Relaxed structures from a DFT study of the etch step (*O)SiF3 + HCl(g) + NH3(g) → *OH + NH3(g) + SiClF3(g) (HCl breaking the last Si-O back bond, with NH3 as the proton's relay; once the site has reacted with 1 HF) on α-quartz SiO2(0001) with 9.7 geminal silanols per nm²

They can include metastable forms, forms that only their symmetry keeps from distorting, and reference structures, such as a clean host or a free molecule. Many lattices were held, and may come from another functional. Learned potentials proposed many of the starting structures, and made any amorphous part.

A slab (1 Cl, 3 F, 31 H, 1 N, 82 O and 35 Si atoms), relaxed in r2SCAN+rVV10 with the first 56 atoms held:
153
Lattice="12.8783 0 0 -6.4392 11.153 0 0 0 27.5" pbc="T T F"
O 4.898 0.035 6
H 0.004 0.703 6.009
O 0.299 1.628 6
H 8.283 2.296 6.009
O 8.578 3.221 6
H 3.683 3.89 6.009
O 3.978 4.815 6
H -0.916 5.483 6.009
O -0.621 6.408 6
H 7.363 7.076 6.009
O 7.658 8.001 6
H 2.764 8.669 6.009
O 3.058 9.595 6
H -1.836 10.263 6.009
H 6.634 0.006 6.192
H 2.035 1.599 6.192
H 10.314 3.192 6.192
H 5.714 4.786 6.192
H 1.115 6.379 6.192
H -3.484 7.972 6.192
H 4.794 9.565 6.192
O 7.541 0.274 6.441
O 2.942 1.867 6.441
O -1.658 3.46 6.441
O 6.621 5.053 6.441
O 2.022 6.647 6.441
O -2.578 8.24 6.441
O 5.701 9.833 6.441
Si 4.106 0.968 7.098
Si -0.493 2.562 7.098
Si 7.786 4.155 7.098
Si 3.187 5.748 7.098
Si -1.413 7.341 7.098
Si 6.866 8.935 7.098
Si 2.267 10.528 7.098
O 9.677 0.513 7.697
O 5.077 2.107 7.697
O 0.478 3.7 7.697
O 8.757 5.293 7.697
O 4.157 6.887 7.697
O -0.442 8.48 7.697
O -5.042 10.073 7.697
O -0.869 1.538 8.291
O 7.41 3.131 8.291
O 2.81 4.724 8.291
O -1.789 6.317 8.291
O 6.49 7.911 8.291
O 1.891 9.504 8.291
O -2.709 11.097 8.291
Si 10.744 0.739 8.89
Si 6.144 2.333 8.89
Si 1.545 3.926 8.89
Si -3.054 5.519 8.89
Si 5.225 7.113 8.89
Si 0.625 8.706 8.89
Si -3.974 10.299 8.89
O -3.443 8.879 9.42
O 6.605 0.912 9.494
O 2.046 2.523 9.527
O 10.306 4.1 9.466
O 5.688 5.693 9.489
O 1.085 7.294 9.526
O 4.804 10.481 9.49
O 10.028 1.568 10.074
O 5.474 3.166 10.097
O 0.84 4.756 10.077
O 9.141 6.393 10.093
O 4.536 7.943 10.092
O -0.065 9.541 10.087
O -4.643 11.125 10.106
Si 1.758 1.466 10.722
Si 9.988 3.066 10.664
Si 5.41 4.657 10.697
Si 0.811 6.232 10.719
Si -3.668 7.905 10.683
Si 4.478 9.44 10.681
Si -0.137 11.027 10.698
O 0.271 1.671 11.332
O 8.525 3.322 11.289
O 3.011 9.683 11.302
O 4.843 0.065 11.358
O 3.947 4.817 11.358
O -0.613 6.398 11.448
O 7.845 8.363 11.424
O -2.477 8.122 11.731
O 7.422 0.102 11.847
O -1.769 3.274 11.801
O 6.537 4.932 11.827
O 2.846 1.62 11.912
O 1.948 6.414 11.854
O 5.583 9.627 11.85
Si -0.458 2.603 12.436
Si 7.87 4.259 12.435
Si 2.324 10.601 12.444
Si 3.218 5.684 12.51
Si -1.302 7.384 12.535
Si 6.861 8.934 12.54
Si 4.176 0.938 12.551
O 9.805 0.587 12.918
O 0.585 3.718 12.933
O 8.945 5.343 12.939
O 5.249 2.081 12.993
O 4.226 6.767 13.098
O -0.21 8.447 13.068
O 6.488 7.77 13.557
O -5.479 10.148 13.599
O -0.862 1.743 13.745
O 7.463 3.375 13.724
O 2.801 4.774 13.786
O -1.845 6.598 13.833
O 1.985 9.727 13.76
O 3.843 0.055 13.865
F -3.728 8.67 14.037
H 6.565 10.562 13.987
Si 10.746 0.853 14.213
Si 6.23 2.465 14.221
Si 1.458 4.014 14.26
Si -3.028 5.58 14.281
Si 5.227 7.121 14.316
Si 0.752 8.833 14.31
H 4.049 0.48 14.764
O -2.135 4.299 14.765
O 5.083 10.696 14.764
O 6.998 1.257 14.978
O 2.051 2.71 15.022
O 1.483 7.584 15.032
H 4.703 9.823 15.04
H 6.628 0.359 15.141
H 1.577 1.873 15.096
H 4.361 3.288 15.096
H 10.316 3.51 15.145
Si -4.425 9.617 15.122
O 5.315 3.398 15.227
H -0.372 4.83 15.203
O 0.593 5.001 15.228
H 5.594 5.015 15.249
O 5.885 5.952 15.191
H 1.058 6.711 15.181
O 4.406 8.203 15.24
H 8.909 1.536 15.284
O 9.877 1.664 15.323
H 3.446 8.027 15.268
O -0.053 9.813 15.342
H 7.965 6.191 15.367
O 8.919 6.073 15.494
H -0.952 9.557 15.623
F -4.626 11.142 15.606
F 7.254 8.855 15.83
N 4.263 1.071 16.382
H 3.509 1.735 16.529
Cl -2.917 9.156 16.572
H 5.108 1.492 16.752
H 4.046 0.253 16.944

A slab (1 Cl, 3 F, 31 H, 1 N, 82 O and 35 Si atoms), relaxed in r2SCAN+rVV10 with the first 56 atoms held:
153
Lattice="12.8783 0 0 -6.4392 11.153 0 0 0 27.5" pbc="T T F"
O 4.898 0.035 6
H 0.004 0.703 6.009
O 0.299 1.628 6
H 8.283 2.296 6.009
O 8.578 3.221 6
H 3.683 3.89 6.009
O 3.978 4.815 6
H -0.916 5.483 6.009
O -0.621 6.408 6
H 7.363 7.076 6.009
O 7.658 8.001 6
H 2.764 8.669 6.009
O 3.058 9.595 6
H -1.836 10.263 6.009
H 6.634 0.006 6.192
H 2.035 1.599 6.192
H 10.314 3.192 6.192
H 5.714 4.786 6.192
H 1.115 6.379 6.192
H -3.484 7.972 6.192
H 4.794 9.565 6.192
O 7.541 0.274 6.441
O 2.942 1.867 6.441
O -1.658 3.46 6.441
O 6.621 5.053 6.441
O 2.022 6.647 6.441
O -2.578 8.24 6.441
O 5.701 9.833 6.441
Si 4.106 0.968 7.098
Si -0.493 2.562 7.098
Si 7.786 4.155 7.098
Si 3.187 5.748 7.098
Si -1.413 7.341 7.098
Si 6.866 8.935 7.098
Si 2.267 10.528 7.098
O 9.677 0.513 7.697
O 5.077 2.107 7.697
O 0.478 3.7 7.697
O 8.757 5.293 7.697
O 4.157 6.887 7.697
O -0.442 8.48 7.697
O -5.042 10.073 7.697
O -0.869 1.538 8.291
O 7.41 3.131 8.291
O 2.81 4.724 8.291
O -1.789 6.317 8.291
O 6.49 7.911 8.291
O 1.891 9.504 8.291
O -2.709 11.097 8.291
Si 10.744 0.739 8.89
Si 6.144 2.333 8.89
Si 1.545 3.926 8.89
Si -3.054 5.519 8.89
Si 5.225 7.113 8.89
Si 0.625 8.706 8.89
Si -3.974 10.299 8.89
O -3.443 8.879 9.42
O 6.605 0.912 9.495
O 2.046 2.523 9.527
O 10.306 4.1 9.466
O 5.687 5.693 9.488
O 1.083 7.293 9.526
O 4.804 10.48 9.49
O 10.028 1.567 10.075
O 5.473 3.166 10.096
O 0.839 4.756 10.077
O 9.14 6.392 10.093
O 4.535 7.943 10.092
O -0.065 9.541 10.087
O -4.644 11.125 10.106
Si 1.757 1.466 10.721
Si 9.988 3.066 10.664
Si 5.409 4.656 10.697
Si 0.809 6.232 10.719
Si -3.669 7.904 10.683
Si 4.477 9.44 10.68
Si -0.139 11.027 10.698
O 0.269 1.671 11.331
O 8.524 3.322 11.287
O 3.009 9.685 11.299
O 4.841 0.065 11.357
O 3.945 4.817 11.357
O -0.615 6.396 11.448
O 7.844 8.363 11.423
O -2.478 8.121 11.731
O 7.419 0.101 11.849
O -1.77 3.273 11.802
O 6.535 4.931 11.827
O 2.845 1.62 11.913
O 1.946 6.416 11.853
O 5.581 9.627 11.85
Si -0.46 2.601 12.436
Si 7.868 4.258 12.433
Si 2.322 10.599 12.444
Si 3.215 5.684 12.509
Si -1.304 7.381 12.536
Si 6.859 8.934 12.54
Si 4.174 0.938 12.551
O 9.801 0.586 12.919
O 0.585 3.715 12.936
O 8.944 5.343 12.937
O 5.249 2.08 12.993
O 4.225 6.767 13.096
O -0.213 8.444 13.071
O 6.486 7.77 13.556
O -5.484 10.148 13.599
O -0.864 1.74 13.744
O 7.463 3.373 13.722
O 2.799 4.777 13.785
O -1.848 6.596 13.834
O 1.985 9.722 13.758
O 3.841 0.053 13.864
F -3.731 8.669 14.036
H 6.558 10.557 13.99
Si 10.744 0.851 14.213
Si 6.231 2.463 14.22
Si 1.46 4.011 14.261
Si -3.03 5.577 14.279
Si 5.225 7.12 14.315
Si 0.752 8.83 14.31
H 4.047 0.477 14.763
O -2.138 4.296 14.763
O 5.081 10.693 14.763
O 7 1.255 14.975
O 2.06 2.71 15.022
O 1.483 7.581 15.033
H 4.701 9.82 15.04
H 6.631 0.356 15.137
H 1.592 1.87 15.099
H 4.364 3.284 15.098
H 10.313 3.506 15.143
Si -4.427 9.615 15.123
O 5.317 3.395 15.228
H -0.372 4.825 15.203
O 0.593 4.995 15.232
H 5.594 5.013 15.248
O 5.883 5.951 15.19
H 1.058 6.709 15.182
O 4.404 8.201 15.24
H 8.907 1.533 15.283
O 9.875 1.661 15.324
H 3.444 8.025 15.266
O -0.052 9.811 15.343
H 7.961 6.188 15.364
O 8.914 6.067 15.492
H -0.95 9.556 15.624
F -4.627 11.14 15.607
F 7.252 8.853 15.831
N 4.273 1.064 16.384
H 3.546 1.755 16.545
Cl -2.919 9.151 16.571
H 5.136 1.447 16.754
H 4.029 0.248 16.938

A slab (1 Cl, 3 F, 31 H, 1 N, 82 O and 35 Si atoms), relaxed in r2SCAN+rVV10 with the first 56 atoms held:
153
Lattice="12.8783 0 0 -6.4392 11.153 0 0 0 27.5" pbc="T T F"
O 4.898 0.035 6
H 0.004 0.703 6.009
O 0.299 1.628 6
H 8.283 2.296 6.009
O 8.578 3.221 6
H 3.683 3.89 6.009
O 3.978 4.815 6
H -0.916 5.483 6.009
O -0.621 6.408 6
H 7.363 7.076 6.009
O 7.658 8.001 6
H 2.764 8.669 6.009
O 3.058 9.595 6
H -1.836 10.263 6.009
H 6.634 0.006 6.192
H 2.035 1.599 6.192
H 10.314 3.192 6.192
H 5.714 4.786 6.192
H 1.115 6.379 6.192
H -3.484 7.972 6.192
H 4.794 9.565 6.192
O 7.541 0.274 6.441
O 2.942 1.867 6.441
O -1.658 3.46 6.441
O 6.621 5.053 6.441
O 2.022 6.647 6.441
O -2.578 8.24 6.441
O 5.701 9.833 6.441
Si 4.106 0.968 7.098
Si -0.493 2.562 7.098
Si 7.786 4.155 7.098
Si 3.187 5.748 7.098
Si -1.413 7.341 7.098
Si 6.866 8.935 7.098
Si 2.267 10.528 7.098
O 9.677 0.513 7.697
O 5.077 2.107 7.697
O 0.478 3.7 7.697
O 8.757 5.293 7.697
O 4.157 6.887 7.697
O -0.442 8.48 7.697
O -5.042 10.073 7.697
O -0.869 1.538 8.291
O 7.41 3.131 8.291
O 2.81 4.724 8.291
O -1.789 6.317 8.291
O 6.49 7.911 8.291
O 1.891 9.504 8.291
O -2.709 11.097 8.291
Si 10.744 0.739 8.89
Si 6.144 2.333 8.89
Si 1.545 3.926 8.89
Si -3.054 5.519 8.89
Si 5.225 7.113 8.89
Si 0.625 8.706 8.89
Si -3.974 10.299 8.89
O 6.623 0.914 9.48
O 2.062 2.535 9.538
O 10.312 4.102 9.478
O 5.697 5.693 9.481
O 1.088 7.3 9.535
O -3.487 8.879 9.465
O 4.783 10.465 9.462
O 10.038 1.566 10.081
O 5.477 3.169 10.1
O 0.849 4.766 10.082
O 9.131 6.373 10.091
O 4.498 7.931 10.075
O -0.062 9.55 10.086
O -4.644 11.146 10.089
Si 1.773 1.471 10.732
Si 9.995 3.063 10.672
Si 5.427 4.664 10.694
Si 0.811 6.241 10.727
Si -3.761 7.877 10.702
Si 4.439 9.431 10.654
Si -0.118 11.04 10.69
O 4.865 0.1 11.346
O 0.287 1.714 11.328
O 8.53 3.312 11.3
O 2.964 9.686 11.262
O 3.972 4.85 11.372
O -0.639 6.414 11.422
O 7.696 8.196 11.404
O 7.431 0.137 11.847
O -1.779 3.262 11.831
O 6.56 4.945 11.816
O -2.595 8.1 11.794
O 5.511 9.627 11.829
O 2.861 1.64 11.928
O 1.949 6.431 11.872
Si -0.445 2.615 12.445
Si 7.883 4.267 12.433
Si 2.332 10.61 12.428
Si 4.207 0.972 12.54
Si 3.262 5.749 12.508
Si -1.342 7.394 12.505
Si 6.883 9.088 12.484
O 9.843 0.559 12.915
O 0.566 3.774 12.932
O 8.975 5.34 12.934
O 5.248 2.159 12.971
O -0.225 8.465 12.973
O -5.097 10.344 12.955
O 4.309 6.839 13.053
H -5.497 10.889 13.642
O 7.464 3.413 13.74
O 1.956 9.738 13.739
O -0.808 1.718 13.75
O 2.824 4.84 13.797
O -1.842 6.64 13.846
O 6.478 8.187 13.767
O 4.006 0.049 13.854
Si 10.776 0.843 14.218
Si 6.208 2.526 14.221
Si 1.443 4.118 14.242
Si -3.006 5.591 14.274
Si 5.271 7.258 14.295
Si 0.659 8.913 14.252
H -1.145 10.126 14.645
H 3.935 0.475 14.774
O -2.101 4.333 14.78
F -3.628 8.783 14.905
O 5.014 10.711 14.894
O 6.939 1.332 15.032
O 1.943 2.778 15.033
H 4.344 3.474 14.982
O 6.058 6.025 14.988
H 6.601 0.412 15.132
H 10.365 3.497 15.083
O 1.326 7.733 15.131
O -0.312 9.913 15.123
H 4.593 9.856 15.115
H 8.937 1.642 15.231
O 9.902 1.779 15.242
H 1.271 2.104 15.188
O 5.279 3.45 15.232
H -0.387 4.922 15.168
O 0.575 5.122 15.189
H 5.674 5.144 15.171
H 0.925 6.842 15.23
H 7.949 6.12 15.306
H 3.372 7.939 15.292
O 4.329 8.117 15.325
O 8.912 6.1 15.469
F -4.854 10.607 16.146
Si -4.358 9.112 16.242
N 4.062 0.959 16.394
F 7.26 8.231 16.513
H 3.193 1.42 16.644
H 4.807 1.624 16.578
H 4.19 0.178 17.03
Cl -3.078 8.936 17.778

A slab (1 Cl, 3 F, 31 H, 1 N, 82 O and 35 Si atoms), relaxed in r2SCAN+rVV10 with the first 56 atoms held:
153
Lattice="12.8783 0 0 -6.4392 11.153 0 0 0 27.5" pbc="T T F"
O 4.898 0.035 6
H 0.004 0.703 6.009
O 0.299 1.628 6
H 8.283 2.296 6.009
O 8.578 3.221 6
H 3.683 3.89 6.009
O 3.978 4.815 6
H -0.916 5.483 6.009
O -0.621 6.408 6
H 7.363 7.076 6.009
O 7.658 8.001 6
H 2.764 8.669 6.009
O 3.058 9.595 6
H -1.836 10.263 6.009
H 6.634 0.006 6.192
H 2.035 1.599 6.192
H 10.314 3.192 6.192
H 5.714 4.786 6.192
H 1.115 6.379 6.192
H -3.484 7.972 6.192
H 4.794 9.565 6.192
O 7.541 0.274 6.441
O 2.942 1.867 6.441
O -1.658 3.46 6.441
O 6.621 5.053 6.441
O 2.022 6.647 6.441
O -2.578 8.24 6.441
O 5.701 9.833 6.441
Si 4.106 0.968 7.098
Si -0.493 2.562 7.098
Si 7.786 4.155 7.098
Si 3.187 5.748 7.098
Si -1.413 7.341 7.098
Si 6.866 8.935 7.098
Si 2.267 10.528 7.098
O 9.677 0.513 7.697
O 5.077 2.107 7.697
O 0.478 3.7 7.697
O 8.757 5.293 7.697
O 4.157 6.887 7.697
O -0.442 8.48 7.697
O -5.042 10.073 7.697
O -0.869 1.538 8.291
O 7.41 3.131 8.291
O 2.81 4.724 8.291
O -1.789 6.317 8.291
O 6.49 7.911 8.291
O 1.891 9.504 8.291
O -2.709 11.097 8.291
Si 10.744 0.739 8.89
Si 6.144 2.333 8.89
Si 1.545 3.926 8.89
Si -3.054 5.519 8.89
Si 5.225 7.113 8.89
Si 0.625 8.706 8.89
Si -3.974 10.299 8.89
O -3.465 8.876 9.433
O 6.592 0.908 9.493
O 2.051 2.523 9.523
O 10.307 4.094 9.457
O 5.671 5.691 9.498
O 1.091 7.293 9.514
O 4.834 10.482 9.47
O 10.032 1.559 10.078
O 5.467 3.159 10.1
O 0.859 4.762 10.086
O 9.153 6.38 10.102
O 4.52 7.942 10.079
O -0.065 9.543 10.092
O -4.637 11.132 10.111
Si 1.765 1.476 10.728
Si 9.977 3.062 10.654
Si 5.389 4.648 10.7
Si 0.839 6.244 10.719
Si -3.662 7.89 10.692
Si 4.485 9.442 10.654
Si -0.151 11.032 10.707
O 8.499 3.304 11.246
O 3.013 9.726 11.237
O 0.273 1.708 11.325
O 4.845 0.076 11.392
O 3.933 4.793 11.383
O -0.577 6.412 11.461
O 7.841 8.274 11.457
O -2.454 8.121 11.718
O 7.419 0.118 11.845
O -1.798 3.282 11.808
O 6.516 4.915 11.83
O 1.99 6.46 11.836
O 5.582 9.592 11.831
O 2.846 1.644 11.924
Si -0.474 2.62 12.43
Si 7.825 4.187 12.42
Si 2.343 10.628 12.398
Si 3.226 5.695 12.523
Si -1.293 7.381 12.543
Si 6.884 8.961 12.532
Si 4.086 0.836 12.618
O 9.812 0.616 12.885
O 0.533 3.766 12.941
O 8.891 5.26 12.961
O 4.297 6.742 13.091
O -0.212 8.423 13.137
O 5.141 1.895 13.265
O -5.331 10.274 13.34
O -0.865 1.749 13.733
O 7.4 3.255 13.659
O 6.505 7.924 13.687
O 2.047 9.707 13.687
O 2.73 4.833 13.804
O -1.873 6.54 13.79
H -6.091 10.698 13.814
O -2.863 11.007 13.758
F -3.463 8.73 14.14
Si 10.751 0.844 14.194
Si 6.256 2.346 14.345
Si 1.338 4.166 14.278
Si -3.109 5.621 14.278
Si 5.252 7.146 14.322
Si 0.836 8.833 14.299
Si -3.974 10.184 14.739
O 5.075 10.669 14.704
H 1.561 2.002 15.015
O -2.346 4.369 14.97
O 1.604 7.603 15.017
H 4.689 9.836 15.044
O 7.09 1.17 15.067
O 0.488 5.263 15.136
O 5.908 5.862 15.098
H 6.8 0.228 15.195
H 10.156 3.491 15.17
H -0.463 5.065 15.224
H 1.122 6.756 15.177
F 1.777 0.471 15.272
H 8.909 1.478 15.292
O 9.875 1.657 15.302
O 1.645 2.941 15.282
H 6.871 5.961 15.262
H -4.162 7.312 15.273
H 3.417 7.925 15.304
O 4.384 8.095 15.322
H 5.554 4.225 15.373
O 8.773 6.343 15.353
O 0.116 9.818 15.372
O 5.529 3.247 15.506
F -5.079 9.372 15.666
H -0.812 9.711 15.676
Cl -2.588 10.152 16.531
H 2.753 2.515 16.56
H 4.424 2.597 16.558
H 3.642 1.124 16.922
N 3.6 2.155 17.043
H 3.587 2.384 18.031
